Relaxed structures: P-3m1 Co2AlSi2(11-20) on Pnma Ca3AsN(100)

2 cells of Co2AlSi2(11-20) on 1 of Ca3AsN(100), with [1-100] along [001]; the film is strained by +3.7% and −0.4% in the plane and −0.9% along its normal. The learned potential PET-MAD placed the film on the substrate, for up to three pairs of terminations. DFT then relaxed up to 6 Å on each side of the interface, with the rest of the substrate held and the rest of the film rigid, and the same atoms of each slab alone.

The interface (12 Al, 14 As, 42 Ca, 24 Co, 14 N and 24 Si atoms), relaxed in r2SCAN+rVV10:
130
Lattice="6.6993 0 0 0 9.4959 0 0 0 48" pbc="T T F"
Ca 1.332 4.791 6.746
Ca 1.332 9.459 6.745
Ca 3.407 2.374 7.939
N 3.221 4.778 7.902
Ca 3.675 7.122 7.858
N 3.221 9.465 7.901
As 0.198 2.375 8.042
As 0.127 7.126 8.116
Ca 5.29 0.105 9.252
Ca 5.29 4.642 9.252
Ca 1.936 4.881 9.862
Ca 1.935 9.361 9.861
Ca 0.187 2.374 11.228
As 3.398 2.375 11.159
N 6.686 4.754 11.238
Ca 6.471 7.122 11.229
N 6.686 9.49 11.238
As 3.365 7.123 11.353
Ca 4.825 0.17 12.687
Ca 4.825 4.578 12.687
Ca 1.475 4.918 13.086
Ca 1.475 9.326 13.086
As 6.693 2.374 14.473
Ca 3.583 7.122 14.53
N 3.35 0 14.559
Ca 3.116 2.374 14.588
N 3.35 4.748 14.559
As 0.006 7.122 14.645
Ca 5.224 0.17 16.032
Ca 5.224 4.578 16.032
Ca 1.874 4.918 16.431
Ca 1.874 9.326 16.431
As 3.356 2.374 17.818
N 0 0 17.904
Ca 0.234 2.374 17.933
N 0 4.748 17.904
Ca 6.466 7.122 17.875
As 3.343 7.122 17.99
Ca 4.825 0.17 19.377
Ca 4.825 4.578 19.377
Ca 1.475 4.918 19.776
Ca 1.475 9.326 19.776
N 3.35 0 21.249
As 6.693 2.374 21.163
N 3.35 4.748 21.249
Ca 3.583 7.122 21.22
Ca 3.116 2.374 21.279
As 0.006 7.122 21.335
Ca 5.224 0.17 22.722
Ca 5.224 4.578 22.722
Ca 1.874 4.918 23.121
Ca 1.874 9.326 23.121
As 3.346 2.372 24.468
N 6.689 0.011 24.601
Ca 0.241 2.375 24.559
N 6.688 4.74 24.602
Ca 6.518 7.122 24.553
As 3.282 7.121 24.682
Ca 4.87 0.121 25.99
Ca 4.865 4.614 25.991
Ca 1.399 4.86 26.522
Ca 1.404 9.394 26.521
As 6.485 2.392 27.516
As 6.443 7.143 27.564
Ca 2.43 2.378 29.023
Ca 2.503 7.125 29.047
N 3.103 4.721 29.132
N 3.098 9.489 29.135
Ca 5.503 0.065 29.188
Ca 5.507 4.796 29.188
Al 2.97 4.706 31.013
Al 2.971 9.482 31.016
Si 0.666 1.595 31.642
Co 0.726 3.914 31.619
Si 0.666 6.341 31.637
Co 0.729 8.661 31.618
Co 5.228 0.703 31.742
Si 5.294 2.993 31.703
Co 5.223 5.452 31.74
Si 5.293 7.742 31.698
Co 1.926 0.703 33.385
Si 1.879 3.028 33.428
Co 4.058 3.909 33.412
Co 1.925 5.451 33.384
Si 1.879 7.775 33.427
Co 4.059 8.657 33.413
Si 4.072 1.601 33.49
Al 6.366 4.648 33.539
Si 4.072 6.349 33.49
Al 6.367 9.391 33.539
Co 5.223 0.73 35.385
Si 0.786 1.573 35.37
Si 5.198 3.033 35.384
Co 0.765 3.872 35.395
Al 2.987 4.676 35.374
Co 5.222 5.478 35.385
Si 0.786 6.321 35.369
Si 5.198 7.78 35.385
Co 0.766 8.619 35.395
Al 2.988 9.424 35.374
Co 1.875 0.711 37.299
Si 4.118 1.583 37.317
Si 1.863 3.018 37.319
Co 4.108 3.89 37.3
Al 6.34 4.678 37.304
Co 1.875 5.459 37.299
Si 4.118 6.331 37.317
Si 1.863 7.766 37.319
Co 4.108 8.637 37.3
Al 6.34 9.426 37.304
Co 5.244 0.718 39.218
Co 0.736 3.886 39.216
Al 2.99 4.678 39.203
Co 5.244 5.466 39.218
Co 0.736 8.634 39.216
Al 2.99 9.426 39.203
Si 0.754 1.567 39.275
Si 5.225 3.038 39.276
Si 0.754 6.315 39.275
Si 5.225 7.785 39.276
Co 1.898 0.68 41.092
Si 4.042 1.599 41.066
Si 1.944 3.01 41.062
Co 4.087 3.928 41.091
Co 1.898 5.428 41.092
Si 4.042 6.347 41.066
Si 1.944 7.758 41.062
Co 4.087 8.676 41.091
Al 6.34 4.674 41.295
Al 6.34 9.422 41.295

The strained slab of P-3m1 Co2AlSi2(11-20) alone (12 Al, 24 Co and 24 Si atoms), relaxed in r2SCAN+rVV10:
60
Lattice="6.6993 0 0 0 9.4959 0 0 0 23.04" pbc="T T F"
Al 2.97 4.678 6.581
Al 2.97 9.426 6.581
Co 5.227 0.68 6.768
Si 0.68 1.601 6.795
Si 5.258 3.009 6.795
Co 0.712 3.93 6.768
Co 5.227 5.428 6.768
Si 0.681 6.349 6.795
Si 5.259 7.757 6.795
Co 0.712 8.678 6.768
Co 1.878 0.723 8.649
Si 4.081 1.572 8.597
Si 1.857 3.038 8.597
Co 4.061 3.887 8.649
Co 1.878 5.471 8.649
Si 4.081 6.32 8.597
Si 1.857 7.786 8.597
Co 4.061 8.635 8.649
Al 6.319 4.678 8.66
Al 6.319 9.427 8.66
Co 5.201 0.719 10.562
Si 0.743 1.59 10.554
Si 5.196 3.019 10.555
Co 0.737 3.89 10.562
Al 2.969 4.678 10.563
Co 5.201 5.467 10.562
Si 0.743 6.338 10.554
Si 5.196 7.767 10.554
Co 0.737 8.637 10.562
Al 2.969 9.426 10.563
Co 1.853 0.714 12.474
Si 4.097 1.586 12.492
Si 1.841 3.021 12.493
Co 4.086 3.893 12.475
Al 6.318 4.681 12.479
Co 1.853 5.462 12.474
Si 4.097 6.334 12.492
Si 1.841 7.769 12.493
Co 4.086 8.64 12.475
Al 6.318 9.429 12.479
Co 5.223 0.721 14.392
Si 0.732 1.57 14.45
Co 0.715 3.889 14.39
Al 2.968 4.681 14.378
Co 5.223 5.469 14.392
Si 0.732 6.318 14.45
Co 0.715 8.637 14.39
Al 2.968 9.429 14.378
Si 5.204 3.041 14.45
Si 5.204 7.788 14.45
Si 4.02 1.603 16.24
Si 1.922 3.013 16.236
Si 4.02 6.35 16.24
Si 1.922 7.761 16.236
Co 1.877 0.683 16.266
Co 4.065 3.931 16.265
Co 1.877 5.431 16.266
Co 4.065 8.679 16.265
Al 6.319 4.677 16.47
Al 6.319 9.425 16.47

The interface (12 Al, 14 As, 42 Ca, 24 Co, 14 N and 24 Si atoms), relaxed in r2SCAN+rVV10:
130
Lattice="6.6993 0 0 0 9.4959 0 0 0 48" pbc="T T F"
Ca 5.583 0.003 6.765
Ca 1.184 4.774 6.851
Ca 3.209 2.331 7.944
N 3.674 9.48 7.909
N 3.094 4.74 7.978
Ca 3.469 7.116 7.977
As 0.074 2.322 8.171
As 0.004 7.115 8.197
Ca 5.177 4.609 9.366
Ca 1.653 9.379 9.571
Ca 4.991 0.146 9.775
Ca 1.873 4.861 9.957
As 3.349 2.382 11.266
Ca 6.502 7.112 11.312
Ca 0.226 2.372 11.351
N 6.664 4.745 11.355
As 3.325 7.176 11.386
N 0.008 9.489 11.369
Ca 4.825 0.17 12.799
Ca 4.825 4.578 12.799
Ca 1.475 4.918 13.198
Ca 1.475 9.326 13.198
As 6.693 2.374 14.585
Ca 3.583 7.122 14.642
N 3.35 0 14.671
Ca 3.116 2.374 14.7
N 3.35 4.748 14.671
As 0.006 7.122 14.757
Ca 5.224 0.17 16.144
Ca 5.224 4.578 16.144
Ca 1.874 4.918 16.543
Ca 1.874 9.326 16.543
As 3.356 2.374 17.93
N 0 0 18.016
Ca 0.234 2.374 18.045
N 0 4.748 18.016
Ca 6.466 7.122 17.987
As 3.343 7.122 18.102
Ca 4.825 0.17 19.489
Ca 4.825 4.578 19.489
Ca 1.475 4.918 19.888
Ca 1.475 9.326 19.888
As 6.693 2.374 21.275
Ca 3.583 7.122 21.332
N 3.35 0 21.361
Ca 3.116 2.374 21.39
N 3.35 4.748 21.361
As 0.006 7.122 21.447
Ca 5.224 0.17 22.834
Ca 5.224 4.578 22.834
Ca 1.874 4.918 23.233
Ca 1.874 9.326 23.233
As 3.36 2.346 24.617
Ca 6.472 7.115 24.639
N 0.01 0.005 24.689
Ca 0.267 2.387 24.66
N 6.691 4.744 24.693
As 3.242 7.128 24.883
Ca 4.881 4.59 26.129
Ca 4.984 0.171 26.188
Ca 1.545 9.331 26.495
Ca 1.452 4.923 26.649
As 6.585 2.373 27.588
As 6.322 7.098 27.607
Ca 3.398 7.198 28.73
Ca 2.79 2.364 28.817
N 3.233 4.765 28.919
N 2.563 9.461 29.036
Ca 5.723 4.671 29.241
Ca 0.136 9.401 29.281
Al 2.824 4.797 30.762
Al 2.858 9.491 30.896
Co 5.07 0.816 31.629
Co 0.628 4.056 31.633
Si 0.513 6.452 31.624
Si 5.135 7.889 31.627
Si 0.527 1.759 31.68
Si 5.14 3.114 31.708
Co 5.02 5.591 31.705
Co 0.611 8.755 31.764
Co 1.749 0.837 33.396
Si 3.922 1.711 33.448
Co 3.898 4.029 33.401
Co 1.789 5.569 33.396
Co 3.868 8.795 33.379
Al 6.139 0.093 33.532
Si 1.73 3.149 33.458
Al 6.201 4.799 33.514
Si 3.929 6.484 33.481
Si 1.737 7.866 33.495
Al 2.821 0.058 35.371
Co 5.048 0.863 35.395
Si 0.62 1.704 35.371
Si 5.03 3.163 35.367
Co 0.594 4.005 35.39
Al 2.829 4.804 35.377
Co 5.064 5.61 35.373
Si 0.621 6.444 35.37
Si 5.032 7.915 35.372
Co 0.587 8.751 35.373
Al 6.174 0.062 37.299
Co 1.709 0.843 37.294
Si 3.953 1.715 37.312
Si 1.698 3.15 37.313
Co 3.942 4.022 37.295
Al 6.174 4.81 37.299
Co 1.709 5.591 37.294
Si 3.953 6.463 37.312
Si 1.698 7.898 37.313
Co 3.942 8.77 37.295
Al 2.824 0.063 39.198
Co 5.079 0.85 39.212
Co 0.571 4.018 39.211
Al 2.824 4.811 39.198
Co 5.079 5.598 39.212
Co 0.571 8.766 39.211
Si 0.589 1.699 39.27
Si 5.06 3.17 39.27
Si 0.589 6.447 39.27
Si 5.06 7.918 39.27
Co 1.733 0.812 41.086
Si 3.876 1.732 41.06
Si 1.778 3.143 41.056
Co 3.921 4.06 41.085
Co 1.733 5.56 41.086
Si 3.876 6.48 41.06
Si 1.778 7.891 41.056
Co 3.921 8.808 41.085
Al 6.175 0.058 41.29
Al 6.175 4.806 41.29
